Relaxed point defects in CaB2C6 (Cmcm)

Each is one defect in a periodic cell, named by the atoms that it adds and removes. Nearby atoms may have rearranged, and its site needn't be the most stable one. Unless it was free, the lattice is the bulk crystal's, which may come from another functional.

Ca in place of one C atom (B16C47Ca9, charge -4), loosely relaxed in r2SCAN:
72
Lattice="5.1623 0 -8.8872 5.1623 0 8.8872 5.1623 -8.9814 0" pbc="T T T"
C 7.75 -2.871 -6.846
C 6.401 -0.709 -6.758
B 6.437 -3.652 -6.663
C 5.136 -1.463 -6.728
B 9.002 -8.144 -6.623
C 10.294 -7.372 -6.537
C 7.72 -5.958 -6.453
C 9.009 -5.221 -6.528
Ca 5.149 -0.185 -4.483
Ca 7.835 -4.224 -4.355
C 11.64 -8.248 -2.363
C 10.338 -7.504 -2.392
C 6.474 -8.25 -2.327
C 9.041 -8.247 -2.346
C 7.751 -7.514 -2.307
C 12.928 -7.515 -2.324
C 7.758 -6.074 -2.254
C 7.764 -1.603 -2.258
B 9.04 -0.819 -2.311
C 5.178 -6.092 -2.175
C 10.34 -6.088 -2.191
B 6.456 -5.31 -2.152
B 9.066 -5.311 -2.156
B 11.613 -5.312 -2.166
C 2.593 -1.6 -2.207
B 3.872 -0.811 -2.194
B 6.487 -0.812 -2.228
C 9.06 -3.76 -2.054
C 5.18 -3.018 -2.098
C 7.762 -3.015 -2.068
C 10.34 -3.017 -2.089
C 5.18 -1.574 -2.13
C 3.893 -3.76 -2.026
C 6.465 -3.758 -2.037
Ca 10.346 -8.385 -0.079
Ca 5.153 -8.901 -0.048
Ca 12.777 -4.876 0.153
Ca 7.853 -4.788 0.151
Ca 5.06 -2.312 0.517
C 6.589 -0.65 1.647
C 3.661 -0.612 1.559
C 2.517 -1.4 1.918
B 8.933 -8.123 2.012
C 7.749 -1.412 1.994
B 11.641 -8.151 2.076
C 9.032 -0.713 2.147
C 10.291 -7.379 2.153
C 7.689 -2.87 2.156
C 10.303 -2.883 2.204
B 6.423 -8.139 2.253
C 7.692 -7.352 2.315
C 10.295 -5.953 2.345
B 9.006 -3.647 2.269
C 12.888 -7.37 2.353
C 5.133 -5.943 2.399
C 7.705 -5.943 2.413
C 6.413 -5.207 2.357
C 9.011 -5.197 2.407
C 11.583 -5.199 2.409
B 3.887 -3.658 2.421
B 6.369 -3.646 2.462
C 5.118 -2.98 2.998
Ca 5.069 -0.724 3.806
Ca 7.643 -4.246 4.545
C 9.045 -8.249 6.547
C 10.342 -7.506 6.569
C 7.761 -6.073 6.616
B 6.477 -0.819 6.6
B 9.061 -5.31 6.734
C 5.178 -1.59 6.696
C 6.458 -3.762 6.839
C 7.755 -3.014 6.839

Ca in place of one C atom (B16C47Ca9, charge +3, atomic moments summing to 0.5 μB), loosely relaxed in r2SCAN:
72
Lattice="5.1623 0 -8.8872 5.1623 0 8.8872 5.1623 -8.9814 0" pbc="T T T"
B 8.986 -8.141 -6.703
C 10.299 -7.387 -6.676
C 7.814 -2.861 -6.663
C 5.134 -1.461 -6.716
C 6.443 -0.72 -6.718
C 7.724 -5.919 -6.625
C 9.064 -5.193 -6.635
B 6.448 -3.635 -6.647
Ca 5.169 -0.088 -4.477
Ca 7.675 -4.442 -4.385
C 9.017 -8.299 -2.36
C 10.318 -7.549 -2.358
C 6.453 -8.302 -2.269
C 11.614 -8.29 -2.27
C 7.732 -7.567 -2.317
C 7.738 -6.136 -2.287
C 10.318 -6.138 -2.286
B 9.046 -5.361 -2.294
C 12.9 -7.556 -2.241
C 5.156 -6.143 -2.197
B 6.428 -5.371 -2.173
B 11.591 -5.359 -2.197
C 9.038 -3.814 -2.166
C 5.144 -3.077 -2.157
C 10.32 -3.074 -2.174
C 2.575 -1.644 -2.21
C 5.151 -1.636 -2.197
B 3.847 -0.865 -2.243
B 9.01 -0.868 -2.209
B 6.455 -0.849 -2.214
C 3.871 -3.808 -2.142
C 6.443 -3.821 -2.089
C 7.749 -3.072 -2.12
C 7.736 -1.645 -2.13
Ca 10.012 -8.341 -0.056
Ca 7.971 -5.053 0.013
Ca 12.858 -4.55 0.02
Ca 6.388 -2.272 0.008
C 5.12 -1.342 2.087
C 6.416 -0.699 2.135
B 6.446 -8.144 2.201
B 11.599 -8.094 2.212
C 12.889 -7.341 2.215
B 3.944 -3.65 2.245
B 8.988 -3.642 2.245
C 7.622 -2.867 2.237
C 10.296 -2.869 2.217
C 2.559 -1.431 2.185
C 7.71 -1.43 2.184
C 3.845 -0.701 2.182
C 8.99 -0.717 2.16
B 8.997 -8.105 2.32
C 7.71 -7.351 2.275
C 10.299 -7.339 2.317
C 5.138 -5.975 2.253
C 7.717 -5.933 2.339
C 10.301 -5.901 2.325
C 6.386 -5.212 2.285
C 9.005 -5.181 2.343
C 11.595 -5.177 2.281
B 6.348 -3.687 2.288
Ca 7.73 -4.468 4.541
Ca 5.185 -0.098 4.458
C 9.015 -8.296 6.634
C 10.314 -7.555 6.634
C 7.737 -6.128 6.692
B 9.046 -5.364 6.722
C 6.439 -3.806 6.727
C 7.734 -3.056 6.728
C 5.153 -1.644 6.677
B 6.459 -0.872 6.655
Ca 10.332 -8.957 8.838

Ca in place of one C atom (B16C47Ca9, charge +1, atomic moments summing to 0.6 μB), loosely relaxed in r2SCAN:
72
Lattice="5.1623 0 -8.8872 5.1623 0 8.8872 5.1623 -8.9814 0" pbc="T T T"
Ca 7.772 -4.537 -8.805
B 8.99 -8.146 -6.725
C 10.308 -7.4 -6.7
C 7.902 -2.848 -6.661
C 5.141 -1.45 -6.733
C 6.46 -0.715 -6.746
C 7.749 -5.902 -6.597
C 9.08 -5.192 -6.607
B 6.497 -3.602 -6.624
Ca 5.175 -0.066 -4.53
Ca 7.806 -4.413 -4.419
C 9.016 -8.317 -2.353
C 6.446 -8.321 -2.308
C 11.608 -8.311 -2.28
C 7.728 -7.585 -2.324
C 10.315 -7.565 -2.345
C 12.894 -7.577 -2.259
C 7.733 -6.154 -2.278
B 3.846 -0.882 -2.257
C 5.15 -6.162 -2.25
C 10.314 -6.155 -2.228
B 6.423 -5.387 -2.217
B 9.038 -5.379 -2.225
C 3.865 -3.828 -2.159
C 5.14 -3.094 -2.196
C 2.57 -1.661 -2.215
C 5.147 -1.657 -2.236
B 6.449 -0.872 -2.222
B 9.003 -0.887 -2.22
B 11.591 -5.377 -2.148
C 6.435 -3.838 -2.122
C 9.032 -3.833 -2.111
C 7.738 -3.091 -2.102
C 10.314 -3.093 -2.135
C 7.728 -1.666 -2.131
Ca 10.043 -8.301 0.004
Ca 7.843 -5.1 0.094
Ca 6.28 -2.324 0.059
C 5.114 -1.221 1.87
C 7.673 -1.421 2.133
C 8.986 -0.71 2.129
C 6.427 -0.623 2.095
B 6.462 -8.146 2.175
C 12.906 -7.319 2.241
B 4.134 -3.644 2.243
C 7.56 -2.864 2.232
C 10.308 -2.86 2.224
C 2.604 -1.415 2.16
C 3.842 -0.621 2.159
B 11.614 -8.05 2.258
C 7.711 -7.33 2.307
C 5.15 -5.991 2.282
C 6.394 -5.218 2.338
C 11.617 -5.144 2.313
B 6.186 -3.689 2.278
B 8.962 -3.61 2.265
B 9 -8.061 2.363
C 10.309 -7.292 2.368
C 7.711 -5.916 2.401
C 10.311 -5.86 2.36
C 9.003 -5.148 2.384
Ca 5.186 -0.255 4.369
Ca 7.631 -4.404 4.507
C 9.01 -8.318 6.596
C 10.308 -7.576 6.584
B 6.453 -0.889 6.644
C 7.732 -6.147 6.692
B 9.038 -5.382 6.689
C 7.731 -3.074 6.742
C 5.147 -1.662 6.679
C 6.435 -3.825 6.777
Ca 10.317 -8.966 8.845

Ca in place of one C atom (B16C47Ca9, charge -1, atomic moments summing to 1.6 μB), loosely relaxed in r2SCAN:
72
Lattice="5.1623 0 -8.8872 5.1623 0 8.8872 5.1623 -8.9814 0" pbc="T T T"
C 7.742 -2.858 -6.783
C 5.151 -1.442 -6.774
C 6.42 -0.692 -6.806
B 9.021 -8.115 -6.722
B 6.437 -3.632 -6.652
C 10.317 -7.346 -6.634
C 7.738 -5.927 -6.524
C 9.027 -5.186 -6.524
Ca 5.158 -0.126 -4.518
Ca 7.74 -4.332 -4.348
C 6.45 -8.282 -2.372
C 9.021 -8.277 -2.352
C 11.615 -8.277 -2.353
C 10.316 -7.529 -2.406
C 7.729 -7.545 -2.331
C 12.904 -7.545 -2.332
C 10.317 -6.115 -2.254
B 9.013 -0.848 -2.303
C 5.155 -6.126 -2.203
C 7.733 -6.11 -2.242
B 9.04 -5.34 -2.185
B 11.593 -5.34 -2.187
C 2.573 -1.626 -2.192
C 7.737 -1.627 -2.193
B 3.852 -0.838 -2.195
B 6.457 -0.838 -2.196
B 6.428 -5.345 -2.144
C 9.035 -3.789 -2.085
C 5.154 -3.049 -2.084
C 7.739 -3.04 -2.072
C 10.316 -3.049 -2.122
C 5.155 -1.614 -2.144
C 3.869 -3.791 -2.023
C 6.44 -3.791 -2.025
Ca 10.328 -8.098 -0.049
Ca 7.858 -4.745 0.113
Ca 12.767 -4.747 0.111
Ca 5.152 -2.271 0.493
C 3.716 -0.613 1.845
C 6.584 -0.618 1.856
C 2.541 -1.404 2.009
C 7.763 -1.405 2.017
C 7.717 -2.858 2.118
C 9.045 -0.69 2.085
B 6.449 -8.117 2.164
B 8.992 -8.118 2.205
B 11.634 -8.121 2.211
C 7.717 -7.331 2.227
C 12.91 -7.336 2.234
B 9.026 -3.631 2.236
C 10.312 -2.859 2.198
C 10.312 -7.364 2.356
C 5.149 -5.918 2.356
C 7.731 -5.923 2.362
C 10.315 -5.93 2.391
C 6.435 -5.19 2.367
C 9.032 -5.181 2.384
C 11.6 -5.182 2.386
B 3.883 -3.621 2.423
B 6.419 -3.626 2.433
C 5.15 -2.967 2.898
Ca 5.144 -0.715 4.047
Ca 7.737 -4.341 4.543
C 9.022 -8.281 6.515
C 10.316 -7.537 6.529
C 7.739 -6.11 6.643
B 6.456 -0.848 6.583
B 9.042 -5.346 6.747
C 5.154 -1.623 6.653
C 6.436 -3.789 6.801
C 7.731 -3.039 6.816
Ca 10.315 -8.909 8.783

Ca in place of one C atom (B16C47Ca9, charge -3, atomic moments summing to 0.4 μB), loosely relaxed in r2SCAN:
72
Lattice="5.1623 0 -8.8872 5.1623 0 8.8872 5.1623 -8.9814 0" pbc="T T T"
C 7.752 -2.859 -6.818
C 6.405 -0.701 -6.753
C 5.14 -1.454 -6.719
B 9.006 -8.136 -6.63
B 6.439 -3.641 -6.647
C 10.299 -7.364 -6.546
C 7.726 -5.948 -6.48
C 9.016 -5.208 -6.54
Ca 5.146 -0.144 -4.491
Ca 7.817 -4.308 -4.352
C 11.634 -8.256 -2.36
C 10.333 -7.507 -2.383
C 6.468 -8.258 -2.331
C 9.035 -8.255 -2.346
C 7.745 -7.521 -2.306
C 12.921 -7.523 -2.318
B 9.036 -0.822 -2.311
C 5.172 -6.1 -2.165
C 7.752 -6.085 -2.227
C 10.334 -6.092 -2.222
B 9.059 -5.316 -2.159
B 11.608 -5.318 -2.163
C 2.588 -1.607 -2.208
C 7.76 -1.607 -2.24
B 3.865 -0.82 -2.208
B 6.481 -0.821 -2.232
B 6.448 -5.319 -2.131
C 9.055 -3.766 -2.062
C 5.174 -3.026 -2.083
C 7.759 -3.019 -2.075
C 10.335 -3.021 -2.097
C 5.174 -1.587 -2.14
C 3.887 -3.766 -2.021
C 6.46 -3.767 -2.029
Ca 10.346 -8.453 -0.087
Ca 5.161 -8.919 -0.043
Ca 12.772 -4.796 0.155
Ca 7.861 -4.745 0.154
Ca 5.095 -2.313 0.565
C 3.664 -0.612 1.557
C 6.595 -0.639 1.649
C 2.521 -1.392 1.927
B 8.937 -8.115 1.988
B 11.65 -8.133 2.043
C 7.752 -1.403 1.997
C 10.296 -7.357 2.096
C 9.035 -0.704 2.144
C 7.691 -2.861 2.169
C 10.304 -2.874 2.214
B 6.428 -8.133 2.251
C 12.893 -7.357 2.338
C 7.699 -7.346 2.304
C 10.298 -5.942 2.328
B 9.009 -3.637 2.277
C 5.137 -5.935 2.384
C 7.709 -5.938 2.394
C 6.417 -5.2 2.352
C 9.014 -5.19 2.398
C 11.588 -5.191 2.401
B 3.888 -3.645 2.453
B 6.376 -3.64 2.491
C 5.124 -2.979 3.022
Ca 5.079 -0.707 3.793
Ca 7.663 -4.314 4.546
C 9.041 -8.255 6.547
C 10.336 -7.513 6.575
B 6.471 -0.824 6.589
C 7.756 -6.086 6.651
C 5.172 -1.598 6.679
B 9.057 -5.317 6.758
C 6.452 -3.768 6.831
C 7.747 -3.018 6.826

B in place of one Ca atom (B17C48Ca7, charge +1, atomic moments summing to 1 μB), loosely relaxed in r2SCAN:
72
Lattice="5.1623 0 -8.8872 5.1623 0 8.8872 5.1623 -8.9814 0" pbc="T T T"
B 10.394 -8.81 -7.65
C 7.766 -5.98 -6.691
C 9.069 -5.235 -6.702
B 6.463 -3.682 -6.676
C 7.763 -2.897 -6.705
B 9.023 -8.169 -6.629
C 10.349 -7.418 -6.618
C 5.18 -1.519 -6.585
C 6.457 -0.737 -6.642
Ca 7.748 -4.507 -4.445
Ca 5.125 -0.049 -4.361
C 9.018 -3.765 -2.254
C 10.299 -3.023 -2.263
C 9 -8.256 -2.193
C 11.601 -8.254 -2.208
C 6.433 -8.244 -2.199
C 7.708 -7.521 -2.213
C 10.299 -7.517 -2.215
C 12.894 -7.521 -2.224
C 5.138 -6.095 -2.243
C 7.716 -6.082 -2.236
C 10.302 -6.093 -2.244
B 6.408 -5.317 -2.25
B 9.026 -5.32 -2.246
B 11.577 -5.316 -2.246
C 3.858 -3.76 -2.247
C 6.421 -3.76 -2.248
C 5.14 -3.028 -2.23
C 7.723 -3.014 -2.238
C 2.547 -1.599 -2.174
C 5.139 -1.592 -2.197
C 7.728 -1.598 -2.2
B 3.825 -0.831 -2.171
B 6.451 -0.83 -2.195
B 9.008 -0.822 -2.178
Ca 10.329 -8.977 -0.006
Ca 7.745 -4.504 -0.048
B 9.047 -8.165 2.234
B 11.652 -8.168 2.206
C 10.349 -7.396 2.211
C 12.921 -7.388 2.204
C 5.187 -5.96 2.18
C 7.772 -5.979 2.218
C 10.347 -5.965 2.209
C 6.463 -5.235 2.194
C 9.06 -5.23 2.201
C 11.633 -5.232 2.2
B 3.909 -3.678 2.185
B 6.459 -3.677 2.187
B 9.07 -3.682 2.209
C 5.184 -2.9 2.183
C 7.765 -2.9 2.182
C 2.614 -1.472 2.171
C 5.185 -1.484 2.195
C 7.756 -1.475 2.168
C 3.883 -0.736 2.201
C 6.483 -0.738 2.194
C 9.067 -0.744 2.238
B 6.517 -8.161 2.327
C 7.779 -7.386 2.268
C 10.347 -2.916 2.262
Ca 7.73 -4.502 4.448
Ca 5.181 -0.035 4.464
C 7.723 -6.083 6.649
B 9.03 -5.318 6.639
C 6.422 -3.762 6.636
C 5.138 -1.6 6.622
C 9.008 -8.244 6.676
C 10.301 -7.513 6.687
C 7.716 -3.016 6.658
B 6.429 -0.822 6.733
Ca 7.738 -4.501 8.84

B in place of one Ca atom (B17C48Ca7, charge -1), loosely relaxed in r2SCAN:
72
Lattice="5.1623 0 -8.8872 5.1623 0 8.8872 5.1623 -8.9814 0" pbc="T T T"
B 10.339 -8.46 -7.976
B 9.008 -8.193 -6.668
C 7.746 -5.992 -6.673
C 9.045 -5.236 -6.679
B 6.438 -3.695 -6.666
C 7.741 -2.915 -6.682
C 10.326 -7.406 -6.579
C 5.164 -1.513 -6.616
C 6.447 -0.761 -6.635
Ca 10.325 -8.96 -4.404
Ca 7.753 -4.505 -4.428
C 6.458 -8.247 -2.29
C 7.731 -7.52 -2.266
C 12.925 -7.518 -2.266
C 5.167 -6.094 -2.286
B 6.435 -5.313 -2.262
C 9.046 -3.763 -2.25
C 10.328 -3.015 -2.285
C 9.028 -8.253 -2.23
C 11.63 -8.253 -2.234
C 10.328 -7.506 -2.232
C 7.744 -6.083 -2.25
C 10.328 -6.089 -2.245
B 9.052 -5.313 -2.244
B 11.603 -5.315 -2.242
C 3.883 -3.758 -2.244
C 6.447 -3.758 -2.245
C 5.164 -3.025 -2.233
C 7.749 -3.011 -2.241
C 2.576 -1.595 -2.219
C 5.165 -1.591 -2.217
C 7.754 -1.596 -2.224
B 3.853 -0.822 -2.215
B 6.476 -0.822 -2.218
B 9.033 -0.813 -2.225
Ca 7.742 -4.506 -0.057
Ca 10.327 -8.964 -0.034
B 6.485 -8.193 2.223
B 9.022 -8.18 2.208
B 11.631 -8.18 2.203
C 7.75 -7.399 2.227
C 10.325 -7.408 2.2
C 12.903 -7.402 2.224
C 5.164 -5.966 2.236
C 7.748 -5.99 2.214
C 10.329 -5.978 2.205
C 6.443 -5.238 2.208
C 9.041 -5.245 2.206
C 11.614 -5.244 2.207
B 3.888 -3.685 2.2
B 6.443 -3.688 2.197
B 9.053 -3.694 2.216
C 5.165 -2.907 2.189
C 7.747 -2.914 2.198
C 2.58 -1.487 2.2
C 5.164 -1.49 2.185
C 7.748 -1.487 2.193
C 9.042 -0.761 2.248
C 3.862 -0.747 2.189
C 6.464 -0.746 2.184
C 10.326 -2.921 2.262
Ca 5.168 -0.04 4.434
Ca 7.741 -4.5 4.456
C 9.035 -8.247 6.591
C 10.326 -7.513 6.607
C 7.752 -6.081 6.636
B 9.059 -5.313 6.629
C 6.449 -3.764 6.637
C 7.742 -3.009 6.65
C 5.165 -1.597 6.569
B 6.456 -0.812 6.669
Ca 7.746 -4.502 8.833

B in place of one Ca atom (B17C48Ca7, charge -3), loosely relaxed in r2SCAN:
72
Lattice="5.1623 0 -8.8872 5.1623 0 8.8872 5.1623 -8.9814 0" pbc="T T T"
B 9.02 -8.17 -6.809
B 6.443 -3.68 -6.652
C 7.738 -2.922 -6.681
C 5.167 -1.498 -6.657
C 7.731 -5.98 -6.635
C 9.047 -5.224 -6.627
C 6.462 -0.763 -6.645
C 10.328 -7.379 -6.409
Ca 10.322 -8.941 -4.511
Ca 7.751 -4.478 -4.45
C 6.457 -8.271 -2.345
C 9.027 -8.276 -2.266
C 11.627 -8.275 -2.27
C 7.73 -7.542 -2.298
C 10.326 -7.53 -2.253
C 12.923 -7.542 -2.303
C 5.164 -6.116 -2.322
C 7.744 -6.106 -2.253
B 6.436 -5.338 -2.261
C 10.325 -3.04 -2.257
B 9.032 -0.835 -2.259
C 10.328 -6.113 -2.229
B 9.049 -5.336 -2.22
B 11.605 -5.335 -2.224
C 3.884 -3.783 -2.213
C 6.447 -3.784 -2.214
C 9.041 -3.786 -2.214
C 5.164 -3.046 -2.212
C 7.746 -3.034 -2.213
C 2.576 -1.618 -2.232
C 5.165 -1.613 -2.222
C 7.752 -1.618 -2.237
B 3.856 -0.844 -2.245
B 6.472 -0.843 -2.249
Ca 10.326 -8.969 -0.022
Ca 7.724 -4.565 0.022
Ca 12.928 -4.573 0.022
B 5.17 -7.966 0.952
B 6.473 -8.169 2.09
B 9.022 -8.166 2.196
B 11.636 -8.167 2.19
C 7.749 -7.391 2.193
C 10.328 -7.4 2.218
C 12.907 -7.391 2.181
C 10.328 -5.961 2.235
C 9.048 -5.24 2.246
C 11.61 -5.238 2.247
B 3.897 -3.675 2.226
B 6.438 -3.676 2.227
B 9.051 -3.68 2.229
C 5.168 -2.905 2.23
C 7.758 -2.921 2.2
C 2.565 -1.475 2.215
C 5.165 -1.469 2.17
C 7.767 -1.474 2.209
C 9.032 -0.764 2.235
C 3.868 -0.74 2.167
C 6.463 -0.74 2.163
C 7.762 -5.981 2.255
C 5.163 -5.939 2.349
C 6.443 -5.224 2.265
C 10.327 -2.91 2.262
Ca 7.745 -4.458 4.434
Ca 5.165 -0.094 4.371
C 9.035 -8.27 6.539
C 10.326 -7.535 6.548
C 7.748 -6.106 6.626
B 9.053 -5.337 6.623
C 5.164 -1.621 6.561
B 6.457 -0.835 6.632
C 6.45 -3.784 6.674
C 7.743 -3.035 6.677

B in place of one Ca atom (B17C48Ca7, charge -2, atomic moments summing to 0.5 μB), loosely relaxed in r2SCAN:
72
Lattice="5.1623 0 -8.8872 5.1623 0 8.8872 5.1623 -8.9814 0" pbc="T T T"
B 9.012 -8.179 -6.768
B 6.441 -3.68 -6.655
C 7.741 -2.913 -6.679
C 5.168 -1.495 -6.671
C 6.459 -0.758 -6.667
C 7.736 -5.979 -6.639
C 9.045 -5.221 -6.63
C 10.328 -7.376 -6.453
Ca 10.326 -8.957 -4.484
Ca 7.748 -4.486 -4.432
C 6.456 -8.273 -2.331
C 9.025 -8.275 -2.265
C 11.628 -8.274 -2.267
C 7.727 -7.543 -2.292
C 10.325 -7.531 -2.255
C 12.926 -7.544 -2.296
C 5.164 -6.116 -2.312
C 7.743 -6.107 -2.251
B 6.435 -5.339 -2.257
C 10.324 -3.04 -2.257
B 9.032 -0.837 -2.251
C 10.328 -6.113 -2.233
B 9.05 -5.338 -2.222
B 11.604 -5.336 -2.225
C 3.885 -3.783 -2.215
C 6.447 -3.784 -2.216
C 9.042 -3.788 -2.217
C 5.165 -3.046 -2.217
C 7.747 -3.034 -2.215
C 2.578 -1.62 -2.228
C 5.165 -1.613 -2.227
C 7.751 -1.619 -2.232
B 3.855 -0.844 -2.242
B 6.473 -0.843 -2.244
Ca 10.326 -8.965 -0.033
Ca 7.727 -4.562 -0.004
Ca 12.925 -4.562 -0.003
B 5.17 -7.994 0.932
B 6.482 -8.178 2.124
B 9.023 -8.166 2.198
B 11.634 -8.168 2.194
C 7.751 -7.387 2.205
C 10.328 -7.397 2.214
C 12.905 -7.389 2.2
C 7.758 -5.979 2.25
C 10.329 -5.963 2.234
C 9.047 -5.236 2.242
C 11.611 -5.234 2.242
B 3.892 -3.672 2.222
B 6.442 -3.674 2.22
B 9.051 -3.681 2.228
C 5.167 -2.899 2.211
C 7.752 -2.912 2.202
C 2.572 -1.476 2.201
C 5.165 -1.473 2.172
C 7.76 -1.474 2.197
C 9.036 -0.759 2.217
C 3.866 -0.736 2.17
C 6.463 -0.737 2.167
C 5.164 -5.935 2.329
C 6.445 -5.222 2.258
C 10.326 -2.907 2.252
Ca 5.166 -0.076 4.392
Ca 7.746 -4.477 4.453
C 9.037 -8.272 6.552
C 10.326 -7.534 6.564
C 7.748 -6.107 6.633
B 9.053 -5.338 6.629
C 5.165 -1.621 6.566
B 6.458 -0.838 6.64
C 6.448 -3.785 6.67
C 7.743 -3.036 6.674

C in place of one Ca atom (B16C49Ca7, charge -2), loosely relaxed in r2SCAN:
72
Lattice="5.1623 0 -8.8872 5.1623 0 8.8872 5.1623 -8.9814 0" pbc="T T T"
Ca 7.733 -4.463 -8.852
B 9.022 -8.113 -6.634
C 7.735 -5.915 -6.644
C 9.03 -5.165 -6.634
B 6.424 -3.612 -6.63
C 7.73 -2.844 -6.647
C 5.153 -1.412 -6.627
C 6.446 -0.679 -6.611
C 10.314 -7.329 -6.537
Ca 10.316 -8.979 -4.413
Ca 7.759 -4.417 -4.439
C 6.435 -8.276 -2.159
C 9.01 -8.286 -2.202
C 11.625 -8.288 -2.205
C 7.718 -7.554 -2.198
C 12.918 -7.555 -2.204
C 10.32 -7.539 -2.204
C 5.155 -6.114 -2.215
C 7.729 -6.117 -2.211
C 10.318 -6.123 -2.2
B 6.427 -5.344 -2.216
B 9.032 -5.334 -2.201
B 11.604 -5.337 -2.203
C 3.875 -3.79 -2.21
C 6.438 -3.79 -2.209
C 9.01 -3.803 -2.185
C 5.155 -3.053 -2.218
C 7.732 -3.057 -2.191
C 10.323 -3.002 -2.176
C 2.56 -1.632 -2.174
C 5.156 -1.624 -2.228
C 7.754 -1.634 -2.18
B 3.836 -0.86 -2.212
B 6.477 -0.861 -2.216
B 9.05 -0.852 -2.087
C 10.316 -1.638 -1.48
Ca 7.741 -4.464 0.034
Ca 5.16 -0.043 -0.025
C 10.314 -7.332 2.128
B 9.004 -8.102 2.16
B 11.625 -8.103 2.165
C 7.725 -7.331 2.223
C 12.903 -7.331 2.228
C 7.732 -5.916 2.241
C 10.314 -5.901 2.194
C 9.031 -5.166 2.233
C 11.596 -5.166 2.236
B 3.877 -3.612 2.219
B 6.427 -3.612 2.219
C 5.151 -2.836 2.196
C 7.735 -2.844 2.237
C 2.56 -1.407 2.246
C 5.152 -1.419 2.203
C 7.745 -1.406 2.247
C 3.853 -0.672 2.202
C 6.449 -0.672 2.206
B 6.444 -8.113 2.25
C 5.152 -5.909 2.295
C 6.435 -5.164 2.253
B 9.043 -3.612 2.254
C 10.314 -2.831 2.279
C 9.018 -0.678 2.278
Ca 10.303 -8.799 4.39
Ca 7.717 -4.41 4.444
C 5.155 -1.677 5.926
C 9.038 -8.274 6.726
C 10.317 -7.533 6.735
C 7.747 -6.117 6.673
B 9.046 -5.344 6.668
C 6.471 -3.805 6.702
C 7.743 -3.057 6.699
B 6.425 -0.853 6.807

C in place of one Ca atom (B16C49Ca7, charge -4), loosely relaxed in r2SCAN:
72
Lattice="5.1623 0 -8.8872 5.1623 0 8.8872 5.1623 -8.9814 0" pbc="T T T"
B 9.014 -8.187 -6.701
C 10.293 -7.39 -6.689
C 7.72 -5.988 -6.712
C 9.008 -5.242 -6.706
B 6.407 -3.687 -6.704
C 7.715 -2.93 -6.704
C 5.148 -1.482 -6.674
C 6.438 -0.768 -6.692
Ca 10.6 -8.799 -4.552
Ca 7.703 -4.498 -4.516
C 6.416 -8.281 -2.353
C 8.991 -8.282 -2.321
C 7.693 -7.552 -2.347
C 5.124 -6.124 -2.269
C 7.703 -6.116 -2.317
C 10.286 -6.117 -2.259
B 6.398 -5.343 -2.287
B 9.006 -5.341 -2.288
C 3.842 -3.791 -2.27
C 9 -3.793 -2.273
C 10.283 -3.047 -2.327
C 2.54 -1.628 -2.346
B 3.821 -0.851 -2.325
C 11.585 -8.283 -2.163
C 10.285 -7.537 -2.243
C 12.88 -7.549 -2.174
B 11.564 -5.339 -2.222
C 6.408 -3.793 -2.244
C 5.123 -3.054 -2.247
C 7.704 -3.044 -2.233
C 5.123 -1.621 -2.229
C 7.71 -1.626 -2.194
B 6.426 -0.852 -2.162
B 8.992 -0.847 -2.226
Ca 10.055 -8.878 0.043
Ca 7.71 -4.698 0.032
Ca 12.866 -4.474 -0.014
C 7.714 -7.422 1.468
B 6.475 -8.15 2.102
B 11.605 -8.176 2.191
B 8.939 -8.132 2.206
C 10.311 -7.398 2.177
C 12.89 -7.405 2.19
C 7.718 -6.072 2.198
C 5.118 -5.978 2.192
C 10.319 -5.97 2.17
C 6.394 -5.235 2.185
C 9.046 -5.242 2.178
C 11.592 -5.246 2.169
B 3.863 -3.688 2.182
B 6.419 -3.698 2.209
B 9.028 -3.697 2.219
C 5.132 -2.917 2.195
C 7.725 -2.929 2.237
C 10.306 -2.912 2.219
C 2.544 -1.49 2.197
C 5.131 -1.492 2.206
C 3.834 -0.761 2.203
C 6.434 -0.749 2.223
C 7.731 -1.486 2.261
C 9.008 -0.755 2.281
C 7.714 -7.422 3.048
Ca 10.097 -8.852 4.34
Ca 7.726 -4.791 4.35
C 5.121 -1.625 6.509
B 6.417 -0.846 6.535
C 10.287 -7.546 6.629
C 6.408 -3.794 6.593
C 7.702 -3.044 6.575
C 8.993 -8.279 6.663
C 7.709 -6.113 6.716
B 9.013 -5.342 6.661
